Relaxed crystal structures

Mn2Pd3 (Cmcm), relaxed in r2SCAN:
{"group": "Cmcm", "cell": {"a": 3.72, "b": 19.847, "c": 4.01}, "sites": [["Mn", "4c", 0, 0.0505, 0.25], ["Mn", "4c", 0, 0.8466, 0.25], ["Pd", "4c", 0, 0.2522, 0.25], ["Pd", "4c", 0, 0.4501, 0.25], ["Pd", "4c", 0, 0.6479, 0.25]]}
